Relaxed structures from a DFT study of Cl substituting for Si at the (112)[1-10] symmetric tilt grain boundary in C11b MoSi2

They can include metastable forms and reference structures, such as a clean host or a free molecule. Learned potentials proposed many of the starting structures, and made any amorphous part.

A periodic cell (ClMo56Si111), relaxed in r2SCAN with the first 20 atoms held:
168
Lattice="9.056 0 0 4.528 9.0347 0 0 0 28.2001" pbc="T T T"
Mo 1.132 0.516 0
Mo 5.66 0.516 0
Mo 5.66 5.033 0
Mo 10.188 5.033 0
Si 3.396 4.014 1.13
Si 7.924 4.014 1.13
Si 7.924 8.532 1.13
Si 12.452 8.532 1.13
Si 5.66 2.734 1.343
Si 10.188 2.734 1.343
Si 5.66 7.251 1.343
Si 10.188 7.251 1.343
Si 5.66 2.734 26.857
Si 10.188 2.734 26.857
Si 5.66 7.251 26.857
Si 10.188 7.251 26.857
Si 3.396 4.014 27.07
Si 7.924 4.014 27.07
Si 7.924 8.532 27.07
Si 12.452 8.532 27.07
Mo 3.396 1.692 2.206
Mo 7.924 1.692 2.206
Mo 3.396 6.21 2.205
Mo 7.924 6.21 2.205
Si 1.132 0.559 2.754
Si 5.66 0.559 2.751
Si 5.66 5.077 2.752
Si 10.188 5.076 2.752
Si 3.395 3.955 3.561
Si 7.924 3.955 3.561
Si 7.923 8.473 3.562
Si 12.452 8.473 3.562
Mo 5.66 2.821 4.096
Mo 10.188 2.82 4.1
Mo 5.66 7.338 4.098
Mo 10.188 7.338 4.097
Si 3.395 1.701 4.751
Si 7.924 1.701 4.751
Si 3.396 6.218 4.75
Si 7.924 6.218 4.75
Si 1.132 0.553 5.433
Si 5.66 0.551 5.419
Si 5.66 5.069 5.42
Si 10.188 5.068 5.421
Mo 3.395 3.953 6.097
Mo 7.925 3.953 6.097
Mo 7.923 8.472 6.098
Mo 12.453 8.472 6.098
Si 5.66 2.833 6.708
Si 10.188 2.832 6.72
Si 10.188 7.349 6.711
Si 5.66 7.354 6.713
Si 3.394 1.684 7.411
Si 7.925 1.684 7.411
Si 3.397 6.203 7.405
Si 7.922 6.203 7.405
Mo 1.131 0.566 8.048
Mo 5.66 0.563 8.021
Mo 5.66 5.08 8.018
Mo 10.188 5.082 8.024
Si 3.393 3.964 8.702
Si 7.926 3.964 8.702
Si 7.92 8.485 8.711
Si 12.455 8.485 8.711
Si 5.659 2.821 9.358
Si 10.187 2.793 9.393
Si 5.659 7.348 9.36
Si 10.187 7.33 9.354
Mo 3.395 1.697 10.029
Mo 7.923 1.697 10.029
Mo 3.394 6.212 10.014
Mo 7.924 6.212 10.014
Si 5.659 0.547 10.54
Si 5.659 5.097 10.558
Si 10.187 5.069 10.556
Si 1.131 0.568 10.686
Si 3.391 3.962 11.362
Si 7.928 3.962 11.362
Si 7.902 8.489 11.392
Si 12.472 8.489 11.392
Mo 5.659 2.834 11.885
Mo 5.659 7.324 11.912
Mo 10.187 7.318 11.887
Mo 10.187 2.84 11.989
Si 3.508 1.758 12.733
Si 7.81 1.758 12.732
Si 3.367 6.275 12.741
Si 7.951 6.275 12.741
Si 5.659 0.481 12.952
Si 5.659 5.029 12.964
Si 10.187 5.032 12.981
Cl 1.13 1.628 14.1
Mo 3.434 4.018 14.1
Mo 7.883 4.018 14.1
Mo 8.117 8.427 14.1
Mo 12.257 8.427 14.1
Si 5.659 8.461 14.1
Si 5.659 0.481 15.248
Si 5.658 5.029 15.236
Si 10.186 5.032 15.219
Si 3.507 1.759 15.467
Si 7.81 1.759 15.467
Si 3.366 6.275 15.459
Si 7.951 6.276 15.459
Mo 10.187 2.841 16.211
Mo 5.659 2.834 16.315
Mo 5.658 7.324 16.288
Mo 10.187 7.318 16.313
Si 3.39 3.962 16.838
Si 7.927 3.962 16.838
Si 7.901 8.49 16.808
Si 12.472 8.49 16.808
Si 1.131 0.568 17.513
Si 5.659 5.098 17.642
Si 10.187 5.07 17.644
Si 5.659 0.548 17.66
Mo 3.395 1.697 18.171
Mo 7.923 1.697 18.171
Mo 3.394 6.213 18.186
Mo 7.924 6.213 18.186
Si 5.659 2.821 18.842
Si 10.187 2.793 18.807
Si 5.659 7.349 18.84
Si 10.187 7.33 18.846
Si 3.392 3.965 19.498
Si 7.926 3.965 19.498
Si 7.919 8.486 19.489
Si 12.454 8.486 19.489
Mo 1.131 0.567 20.152
Mo 5.659 0.563 20.179
Mo 5.659 5.081 20.182
Mo 10.187 5.082 20.175
Si 3.393 1.685 20.789
Si 7.925 1.684 20.789
Si 3.396 6.204 20.795
Si 7.921 6.204 20.795
Si 5.659 2.834 21.491
Si 10.187 2.832 21.48
Si 10.187 7.35 21.489
Si 5.659 7.354 21.486
Mo 3.394 3.953 22.103
Mo 7.924 3.953 22.103
Mo 7.922 8.473 22.101
Mo 12.452 8.473 22.101
Si 1.131 0.553 22.767
Si 5.659 0.551 22.781
Si 5.659 5.069 22.78
Si 10.187 5.068 22.779
Si 3.395 1.701 23.448
Si 7.924 1.701 23.448
Si 3.395 6.219 23.45
Si 7.924 6.219 23.45
Mo 5.659 2.821 24.104
Mo 10.187 2.82 24.099
Mo 5.659 7.339 24.102
Mo 10.187 7.338 24.104
Si 3.395 3.956 24.639
Si 7.924 3.956 24.639
Si 7.923 8.473 24.638
Si 12.452 8.473 24.638
Si 1.132 0.559 25.445
Si 5.66 0.559 25.449
Si 5.66 5.077 25.448
Si 10.188 5.076 25.448
Mo 3.395 1.692 25.994
Mo 7.924 1.692 25.994
Mo 3.396 6.21 25.995
Mo 7.924 6.21 25.995

A periodic cell (ClMo56Si111), relaxed in r2SCAN with the first 20 atoms held:
168
Lattice="9.056 0 0 4.528 9.0347 0 0 0 28.2001" pbc="T T T"
Mo 1.132 0.516 0
Mo 5.66 0.516 0
Mo 5.66 5.033 0
Mo 10.188 5.033 0
Si 3.396 4.014 1.13
Si 7.924 4.014 1.13
Si 7.924 8.532 1.13
Si 12.452 8.532 1.13
Si 5.66 2.734 1.343
Si 10.188 2.734 1.343
Si 5.66 7.251 1.343
Si 10.188 7.251 1.343
Si 5.66 2.734 26.857
Si 10.188 2.734 26.857
Si 5.66 7.251 26.857
Si 10.188 7.251 26.857
Si 3.396 4.014 27.07
Si 7.924 4.014 27.07
Si 7.924 8.532 27.07
Si 12.452 8.532 27.07
Mo 3.396 1.691 2.194
Mo 7.924 1.691 2.196
Mo 3.396 6.209 2.196
Mo 7.924 6.209 2.195
Si 1.132 0.555 2.74
Si 5.66 0.555 2.74
Si 5.66 5.072 2.74
Si 10.188 5.072 2.74
Si 3.396 3.952 3.547
Si 7.924 3.951 3.55
Si 7.924 8.469 3.547
Si 12.452 8.469 3.549
Mo 5.66 2.815 4.081
Mo 10.188 2.815 4.081
Mo 5.661 7.333 4.081
Mo 10.187 7.333 4.081
Si 3.396 1.694 4.732
Si 7.924 1.694 4.735
Si 3.396 6.212 4.734
Si 7.924 6.212 4.734
Si 1.132 0.544 5.402
Si 5.66 0.544 5.402
Si 5.66 5.062 5.401
Si 10.188 5.062 5.401
Mo 3.396 3.946 6.067
Mo 7.924 3.945 6.075
Mo 7.924 8.462 6.072
Mo 12.452 8.462 6.075
Si 5.66 2.822 6.687
Si 10.188 2.822 6.688
Si 5.66 7.339 6.691
Si 10.188 7.339 6.691
Si 3.396 1.681 7.384
Si 7.924 1.672 7.386
Si 3.396 6.193 7.383
Si 7.924 6.19 7.382
Mo 1.127 0.547 7.996
Mo 5.665 0.547 7.995
Mo 5.664 5.073 7.996
Mo 10.184 5.073 7.996
Si 7.924 3.945 8.666
Si 3.396 3.954 8.65
Si 7.924 8.464 8.65
Si 12.452 8.476 8.672
Si 5.669 2.804 9.329
Si 10.179 2.804 9.329
Si 5.656 7.325 9.345
Si 10.192 7.324 9.345
Mo 3.396 1.694 9.907
Mo 7.924 1.675 9.992
Mo 3.396 6.2 9.996
Mo 7.924 6.198 9.987
Si 1.179 0.559 10.55
Si 5.614 0.559 10.549
Si 5.672 5.058 10.535
Si 10.176 5.058 10.535
Si 3.396 3.963 11.243
Si 7.924 3.947 11.335
Si 7.924 8.402 11.264
Si 12.452 8.446 11.313
Mo 5.704 2.801 11.868
Mo 10.144 2.802 11.868
Mo 5.663 7.312 11.893
Mo 10.185 7.312 11.892
Si 7.925 1.803 12.766
Si 3.396 6.268 12.795
Si 7.924 6.3 12.791
Si 0.942 0.438 12.954
Si 5.853 0.437 12.953
Cl 3.4 1.812 13.017
Si 5.654 4.992 12.972
Si 10.193 4.992 12.972
Mo 7.923 3.999 14.108
Mo 12.452 8.5 14.126
Mo 3.396 4.051 14.214
Mo 7.924 8.524 14.154
Si 1.168 0.515 15.205
Si 5.625 0.514 15.205
Si 5.635 5.026 15.241
Si 10.212 5.026 15.241
Si 7.924 6.313 15.44
Si 7.924 1.774 15.475
Si 3.396 6.298 15.468
Si 3.396 1.774 15.683
Mo 5.658 2.825 16.335
Mo 10.19 2.825 16.335
Mo 10.187 7.35 16.32
Mo 5.66 7.35 16.32
Si 7.924 3.971 16.848
Si 12.452 8.48 16.85
Si 3.396 3.987 16.895
Si 7.924 8.463 16.88
Si 1.123 0.563 17.663
Si 5.669 0.563 17.662
Si 5.67 5.088 17.669
Si 10.177 5.088 17.669
Mo 3.396 1.702 18.238
Mo 7.924 1.705 18.201
Mo 3.396 6.223 18.218
Mo 7.924 6.221 18.208
Si 5.663 2.821 18.869
Si 10.184 2.821 18.869
Si 5.657 7.34 18.86
Si 10.191 7.341 18.86
Si 3.396 3.975 19.538
Si 7.924 3.971 19.526
Si 7.924 8.486 19.532
Si 12.452 8.492 19.523
Mo 1.132 0.57 20.203
Mo 5.66 0.57 20.203
Mo 5.662 5.086 20.203
Mo 10.186 5.086 20.203
Si 3.396 1.686 20.836
Si 7.924 1.688 20.817
Si 3.396 6.209 20.819
Si 7.924 6.207 20.817
Si 5.661 2.837 21.511
Si 10.187 2.837 21.511
Si 5.66 7.355 21.51
Si 10.188 7.355 21.51
Mo 3.396 3.959 22.127
Mo 7.924 3.957 22.123
Mo 7.924 8.473 22.126
Mo 12.452 8.475 22.124
Si 1.131 0.555 22.8
Si 5.661 0.555 22.8
Si 5.66 5.072 22.801
Si 10.188 5.072 22.801
Si 3.396 1.704 23.47
Si 7.924 1.704 23.466
Si 3.396 6.222 23.467
Si 7.924 6.221 23.466
Mo 5.66 2.823 24.119
Mo 10.188 2.823 24.119
Mo 5.66 7.34 24.118
Mo 10.188 7.34 24.118
Si 12.452 8.476 24.65
Si 3.396 3.959 24.652
Si 7.924 3.958 24.65
Si 7.924 8.475 24.651
Si 1.132 0.559 25.461
Si 5.66 0.559 25.461
Si 5.66 5.077 25.461
Si 10.188 5.077 25.461
Mo 3.396 1.694 26.005
Mo 7.924 1.694 26.004
Mo 3.396 6.211 26.005
Mo 7.924 6.211 26.004

A periodic cell (ClMo56Si111), relaxed in r2SCAN with the first 20 atoms held:
168
Lattice="9.056 0 0 4.528 9.0347 0 0 0 28.2001" pbc="T T T"
Mo 1.132 0.516 0
Mo 5.66 0.516 0
Mo 5.66 5.033 0
Mo 10.188 5.033 0
Si 3.396 4.014 1.13
Si 7.924 4.014 1.13
Si 7.924 8.532 1.13
Si 12.452 8.532 1.13
Si 5.66 2.734 1.343
Si 10.188 2.734 1.343
Si 5.66 7.251 1.343
Si 10.188 7.251 1.343
Si 5.66 2.734 26.857
Si 10.188 2.734 26.857
Si 5.66 7.251 26.857
Si 10.188 7.251 26.857
Si 3.396 4.014 27.07
Si 7.924 4.014 27.07
Si 7.924 8.532 27.07
Si 12.452 8.532 27.07
Mo 3.396 1.69 2.201
Mo 7.924 1.691 2.203
Mo 3.396 6.21 2.2
Mo 7.924 6.209 2.203
Si 1.131 0.556 2.737
Si 5.66 0.556 2.737
Si 5.66 5.074 2.736
Si 10.187 5.074 2.736
Si 3.396 3.953 3.538
Si 7.923 8.471 3.549
Si 7.923 3.953 3.552
Si 12.451 8.472 3.552
Mo 5.661 2.818 4.088
Mo 10.186 2.818 4.088
Mo 5.66 7.337 4.092
Mo 10.187 7.337 4.092
Si 3.395 1.698 4.731
Si 7.923 1.698 4.736
Si 3.395 6.217 4.73
Si 7.923 6.216 4.736
Si 1.129 0.547 5.402
Si 5.661 0.547 5.402
Si 5.661 5.066 5.396
Si 10.185 5.066 5.396
Mo 3.395 3.952 6.053
Mo 7.923 3.953 6.091
Mo 7.923 8.467 6.088
Mo 12.451 8.47 6.09
Si 5.661 2.828 6.685
Si 10.184 2.828 6.685
Si 5.659 7.346 6.692
Si 10.187 7.346 6.692
Si 3.395 1.667 7.377
Si 7.923 1.678 7.388
Si 3.395 6.209 7.389
Si 7.923 6.199 7.386
Mo 1.136 0.559 8.015
Mo 5.652 0.559 8.015
Mo 5.652 5.072 8.01
Mo 10.193 5.072 8.01
Si 3.394 3.938 8.533
Si 7.922 3.966 8.681
Si 7.922 8.465 8.675
Si 12.451 8.472 8.689
Si 5.688 2.803 9.33
Si 10.156 2.803 9.33
Si 5.635 7.334 9.355
Si 10.209 7.334 9.355
Mo 3.394 1.736 9.988
Mo 7.922 1.691 10.007
Mo 3.394 6.182 9.974
Mo 7.922 6.229 9.999
Si 5.769 5.103 10.537
Si 10.075 5.103 10.537
Si 1.131 0.556 10.555
Si 5.657 0.555 10.555
Cl 3.394 3.913 11.153
Si 12.45 8.44 11.342
Si 7.922 3.945 11.384
Si 7.922 8.48 11.373
Mo 5.668 2.805 11.895
Mo 10.176 2.804 11.895
Mo 5.654 7.333 11.899
Mo 10.19 7.333 11.899
Si 7.922 1.786 12.765
Si 7.922 6.289 12.783
Si 3.394 1.75 12.919
Si 3.394 6.333 12.893
Si 1.121 0.494 12.982
Si 5.667 0.495 12.982
Si 5.618 5.02 12.985
Si 10.226 5.02 12.985
Mo 7.922 4.02 14.115
Mo 7.922 8.51 14.123
Mo 12.45 8.536 14.113
Mo 3.393 4.018 14.228
Si 1.133 0.517 15.249
Si 5.656 0.517 15.249
Si 5.682 5.027 15.251
Si 10.162 5.027 15.251
Si 3.395 1.776 15.511
Si 7.923 1.8 15.472
Si 3.395 6.31 15.503
Si 7.923 6.298 15.477
Mo 5.659 2.83 16.332
Mo 10.185 2.829 16.332
Mo 5.66 7.355 16.322
Mo 10.185 7.355 16.323
Si 3.394 3.978 16.86
Si 7.922 3.965 16.875
Si 7.922 8.481 16.87
Si 12.45 8.488 16.869
Si 1.128 0.567 17.677
Si 5.662 0.567 17.677
Si 5.654 5.085 17.676
Si 10.191 5.085 17.677
Mo 3.395 1.704 18.21
Mo 7.923 1.703 18.212
Mo 3.395 6.226 18.221
Mo 7.923 6.223 18.209
Si 5.659 2.823 18.866
Si 10.187 2.823 18.866
Si 5.66 7.341 18.863
Si 10.186 7.341 18.863
Si 3.395 3.974 19.528
Si 7.923 3.974 19.529
Si 7.923 8.491 19.529
Si 12.451 8.49 19.53
Mo 1.132 0.571 20.206
Mo 5.658 0.571 20.206
Mo 5.66 5.087 20.205
Mo 10.187 5.087 20.206
Si 3.395 1.69 20.821
Si 7.923 1.69 20.819
Si 3.395 6.208 20.821
Si 7.923 6.208 20.819
Si 5.659 2.838 21.511
Si 10.187 2.838 21.511
Si 5.66 7.355 21.511
Si 10.187 7.355 21.511
Mo 3.395 3.958 22.126
Mo 7.923 3.958 22.125
Mo 7.923 8.476 22.125
Mo 12.451 8.476 22.126
Si 1.131 0.555 22.8
Si 5.66 0.555 22.8
Si 5.659 5.072 22.801
Si 10.188 5.072 22.801
Si 3.396 1.705 23.467
Si 7.924 1.705 23.467
Si 3.396 6.222 23.467
Si 7.923 6.222 23.466
Mo 5.66 2.823 24.12
Mo 10.188 2.823 24.12
Mo 5.66 7.34 24.12
Mo 10.188 7.34 24.12
Si 3.396 3.959 24.65
Si 7.924 3.959 24.651
Si 7.924 8.476 24.65
Si 12.452 8.476 24.651
Si 1.132 0.56 25.459
Si 5.66 0.56 25.459
Si 5.66 5.078 25.459
Si 10.188 5.078 25.459
Mo 3.396 1.694 26.005
Mo 7.924 1.694 26.005
Mo 3.396 6.211 26.006
Mo 7.924 6.211 26.005

A periodic cell (ClMo56Si111), relaxed in r2SCAN with the first 20 atoms held:
168
Lattice="9.056 0 0 4.528 9.0347 0 0 0 28.2001" pbc="T T T"
Mo 1.132 0.516 0
Mo 5.66 0.516 0
Mo 5.66 5.033 0
Mo 10.188 5.033 0
Si 3.396 4.014 1.13
Si 7.924 4.014 1.13
Si 7.924 8.532 1.13
Si 12.452 8.532 1.13
Si 5.66 2.734 1.343
Si 10.188 2.734 1.343
Si 5.66 7.251 1.343
Si 10.188 7.251 1.343
Si 5.66 2.734 26.857
Si 10.188 2.734 26.857
Si 5.66 7.251 26.857
Si 10.188 7.251 26.857
Si 3.396 4.014 27.07
Si 7.924 4.014 27.07
Si 7.924 8.532 27.07
Si 12.452 8.532 27.07
Mo 3.397 1.692 2.204
Mo 7.924 1.692 2.204
Mo 3.396 6.21 2.205
Mo 7.925 6.21 2.205
Si 1.133 0.558 2.737
Si 5.66 0.557 2.739
Si 5.66 5.073 2.737
Si 10.188 5.075 2.741
Si 3.396 3.955 3.553
Si 7.925 3.955 3.553
Si 7.925 8.474 3.552
Si 12.452 8.474 3.552
Mo 5.661 2.82 4.092
Mo 10.189 2.821 4.094
Mo 5.661 7.34 4.092
Mo 10.189 7.34 4.095
Si 3.397 1.702 4.739
Si 7.924 1.702 4.739
Si 3.397 6.217 4.738
Si 7.925 6.217 4.738
Si 5.661 0.549 5.404
Si 1.133 0.552 5.391
Si 5.661 5.063 5.4
Si 10.189 5.069 5.407
Mo 3.393 3.953 6.088
Mo 7.928 3.953 6.088
Mo 7.918 8.477 6.09
Mo 12.46 8.477 6.09
Si 5.661 2.824 6.689
Si 10.189 2.833 6.697
Si 5.661 7.349 6.682
Si 10.189 7.355 6.694
Si 3.397 1.691 7.391
Si 7.925 1.691 7.391
Si 3.398 6.199 7.388
Si 7.924 6.199 7.388
Mo 1.133 0.554 8.037
Mo 5.661 0.568 8.01
Mo 5.661 5.062 7.999
Mo 10.189 5.1 8.019
Si 3.403 3.969 8.689
Si 7.919 3.969 8.689
Si 7.953 8.476 8.668
Si 12.425 8.476 8.668
Si 5.661 2.813 9.347
Si 10.189 2.912 9.342
Si 5.66 7.234 9.259
Si 10.189 7.339 9.363
Mo 3.4 1.698 10.011
Mo 7.922 1.698 10.011
Mo 3.413 6.23 10.008
Mo 7.909 6.23 10.008
Cl 1.132 0.484 10.483
Si 5.661 5.064 10.543
Si 5.661 0.572 10.551
Si 10.189 5.099 10.562
Si 3.398 3.976 11.369
Si 7.924 3.976 11.37
Si 8.007 8.456 11.411
Si 12.37 8.457 11.412
Mo 5.661 2.831 11.891
Mo 10.189 2.882 11.905
Mo 10.188 7.337 11.911
Mo 5.66 7.361 11.862
Si 3.38 1.776 12.754
Si 7.942 1.776 12.754
Si 3.416 6.301 12.782
Si 7.906 6.301 12.782
Si 1.133 0.521 13.039
Si 5.661 0.513 12.985
Si 5.661 5.039 12.973
Si 10.189 5.02 12.99
Mo 3.415 4.005 14.101
Mo 7.905 4.005 14.101
Mo 7.94 8.515 14.122
Mo 12.436 8.515 14.122
Si 5.66 0.502 15.243
Si 5.66 5.018 15.24
Si 10.188 5.023 15.24
Si 1.132 0.506 15.267
Si 3.402 1.786 15.453
Si 7.919 1.786 15.453
Si 3.397 6.297 15.461
Si 7.924 6.297 15.461
Mo 5.66 2.825 16.312
Mo 10.188 2.827 16.312
Mo 5.66 7.34 16.318
Mo 10.188 7.343 16.31
Si 3.397 3.959 16.857
Si 7.923 3.96 16.857
Si 7.922 8.476 16.861
Si 12.454 8.476 16.862
Si 1.132 0.562 17.677
Si 5.66 0.564 17.667
Si 5.66 5.079 17.665
Si 10.188 5.08 17.667
Mo 3.397 1.699 18.2
Mo 7.924 1.699 18.2
Mo 3.396 6.216 18.199
Mo 7.925 6.216 18.199
Si 5.66 2.817 18.854
Si 10.188 2.819 18.854
Si 5.66 7.333 18.856
Si 10.188 7.335 18.853
Si 3.396 3.968 19.52
Si 7.924 3.968 19.52
Si 7.924 8.485 19.521
Si 12.451 8.485 19.521
Mo 1.132 0.565 20.198
Mo 5.66 0.565 20.196
Mo 5.66 5.082 20.196
Mo 10.188 5.082 20.196
Si 3.396 1.686 20.812
Si 7.924 1.686 20.812
Si 3.396 6.202 20.812
Si 7.924 6.202 20.812
Si 5.66 2.834 21.504
Si 10.188 2.834 21.505
Si 5.66 7.351 21.505
Si 10.188 7.351 21.504
Mo 3.396 3.954 22.118
Mo 7.924 3.954 22.118
Mo 7.924 8.472 22.118
Mo 12.452 8.472 22.118
Si 1.132 0.551 22.796
Si 5.66 0.551 22.794
Si 5.66 5.069 22.794
Si 10.188 5.069 22.795
Si 3.396 1.702 23.462
Si 7.924 1.702 23.462
Si 3.396 6.219 23.462
Si 7.924 6.219 23.462
Mo 5.66 2.821 24.114
Mo 10.188 2.821 24.115
Mo 5.66 7.338 24.115
Mo 10.188 7.338 24.114
Si 3.396 3.957 24.647
Si 7.924 3.957 24.647
Si 7.924 8.474 24.647
Si 12.452 8.474 24.647
Si 1.132 0.559 25.457
Si 5.66 0.559 25.457
Si 5.66 5.076 25.456
Si 10.188 5.076 25.456
Mo 3.396 1.692 26.002
Mo 7.924 1.692 26.002
Mo 3.396 6.21 26.002
Mo 7.924 6.21 26.002

A periodic cell (ClMo56Si111), relaxed in r2SCAN with the first 20 atoms held:
168
Lattice="9.056 0 0 4.528 9.0347 0 0 0 28.2001" pbc="T T T"
Mo 1.132 0.516 0
Mo 5.66 0.516 0
Mo 5.66 5.033 0
Mo 10.188 5.033 0
Si 3.396 4.014 1.13
Si 7.924 4.014 1.13
Si 7.924 8.532 1.13
Si 12.452 8.532 1.13
Si 5.66 2.734 1.343
Si 10.188 2.734 1.343
Si 5.66 7.251 1.343
Si 10.188 7.251 1.343
Si 5.66 2.734 26.857
Si 10.188 2.734 26.857
Si 5.66 7.251 26.857
Si 10.188 7.251 26.857
Si 3.396 4.014 27.07
Si 7.924 4.014 27.07
Si 7.924 8.532 27.07
Si 12.452 8.532 27.07
Mo 3.403 1.693 2.201
Mo 7.931 1.693 2.201
Mo 3.403 6.21 2.201
Mo 7.931 6.21 2.201
Si 1.14 0.559 2.742
Si 5.668 0.558 2.743
Si 5.668 5.076 2.743
Si 10.196 5.077 2.745
Si 3.407 3.957 3.555
Si 7.935 3.957 3.554
Si 7.935 8.474 3.554
Si 12.462 8.474 3.556
Mo 5.671 2.822 4.09
Mo 10.199 2.823 4.091
Mo 5.671 7.338 4.088
Mo 10.2 7.339 4.09
Si 3.409 1.702 4.741
Si 7.937 1.702 4.741
Si 3.409 6.22 4.742
Si 7.937 6.22 4.741
Si 1.147 0.55 5.402
Si 5.675 0.551 5.409
Si 5.675 5.07 5.406
Si 10.203 5.07 5.41
Mo 3.413 3.955 6.09
Mo 7.94 3.954 6.089
Mo 7.941 8.473 6.084
Mo 12.468 8.474 6.087
Si 5.678 2.833 6.697
Si 10.205 2.834 6.7
Si 5.678 7.352 6.696
Si 10.206 7.352 6.7
Si 3.416 1.686 7.392
Si 7.944 1.685 7.393
Si 3.414 6.208 7.396
Si 7.946 6.204 7.391
Mo 1.156 0.566 8.002
Mo 5.679 0.569 8.015
Mo 5.681 5.082 8.009
Mo 10.21 5.082 8.013
Si 3.419 3.97 8.686
Si 7.948 3.963 8.686
Si 7.947 8.486 8.682
Si 12.474 8.488 8.699
Si 5.684 2.825 9.347
Si 5.682 7.321 9.333
Si 10.217 7.331 9.348
Si 10.213 2.815 9.371
Mo 3.418 1.704 10.026
Mo 7.958 1.696 10.007
Mo 3.417 6.216 10.004
Mo 7.953 6.216 10
Si 1.15 0.531 10.493
Si 5.7 0.556 10.539
Si 5.686 5.098 10.552
Si 10.215 5.071 10.55
Si 7.977 3.959 11.349
Si 7.978 8.456 11.315
Si 3.413 3.982 11.352
Si 12.492 8.485 11.392
Mo 10.223 2.813 11.919
Mo 5.708 2.851 11.871
Mo 5.686 7.322 11.858
Mo 10.211 7.327 11.891
Si 3.595 1.832 12.714
Si 7.85 1.787 12.745
Si 7.947 6.3 12.742
Si 3.414 6.328 12.777
Si 5.668 0.486 12.961
Si 10.201 5.003 12.973
Si 5.67 5.052 12.961
Cl 1.422 0.579 13.196
Mo 8.031 8.534 14.034
Mo 3.388 3.986 14.088
Mo 7.921 4.008 14.101
Mo 12.238 8.502 14.201
Si 5.6 0.482 15.249
Si 5.638 5.023 15.227
Si 10.163 5.011 15.235
Si 0.769 0.5 15.26
Si 7.82 1.806 15.42
Si 7.904 6.316 15.427
Si 3.364 1.76 15.474
Si 3.347 6.286 15.456
Mo 5.617 2.829 16.313
Mo 10.147 2.808 16.292
Mo 5.637 7.344 16.296
Mo 10.147 7.322 16.323
Si 3.358 3.954 16.847
Si 7.882 8.476 16.835
Si 7.895 3.963 16.85
Si 12.386 8.465 16.875
Si 1.128 0.555 17.669
Si 5.623 0.557 17.666
Si 5.632 5.081 17.653
Si 10.154 5.077 17.658
Mo 3.364 1.694 18.194
Mo 7.892 1.697 18.203
Mo 3.371 6.213 18.194
Mo 7.892 6.212 18.199
Si 5.637 2.817 18.85
Si 10.155 2.814 18.841
Si 5.633 7.329 18.846
Si 10.157 7.329 18.858
Si 3.371 3.962 19.515
Si 7.897 3.965 19.514
Si 7.899 8.482 19.511
Si 12.428 8.483 19.518
Mo 1.108 0.562 20.192
Mo 5.635 0.562 20.194
Mo 5.635 5.079 20.192
Mo 10.167 5.08 20.189
Si 3.374 1.682 20.81
Si 7.901 1.685 20.805
Si 3.375 6.2 20.808
Si 7.901 6.201 20.805
Si 5.64 2.832 21.501
Si 10.168 2.83 21.5
Si 5.64 7.349 21.499
Si 10.168 7.348 21.502
Mo 3.377 3.952 22.114
Mo 7.906 3.953 22.114
Mo 7.905 8.469 22.115
Mo 12.434 8.47 22.116
Si 1.115 0.549 22.792
Si 5.644 0.55 22.792
Si 5.644 5.068 22.791
Si 10.171 5.067 22.791
Si 3.382 1.7 23.459
Si 7.91 1.7 23.459
Si 3.382 6.218 23.459
Si 7.91 6.217 23.459
Mo 5.648 2.82 24.111
Mo 10.175 2.82 24.111
Mo 5.648 7.337 24.112
Mo 10.176 7.337 24.112
Si 3.385 3.955 24.646
Si 7.912 3.955 24.645
Si 7.912 8.473 24.645
Si 12.441 8.473 24.646
Si 1.124 0.558 25.456
Si 5.652 0.558 25.456
Si 5.652 5.075 25.455
Si 10.18 5.075 25.455
Mo 3.388 1.692 26
Mo 7.916 1.692 26
Mo 3.388 6.209 26
Mo 7.916 6.209 26
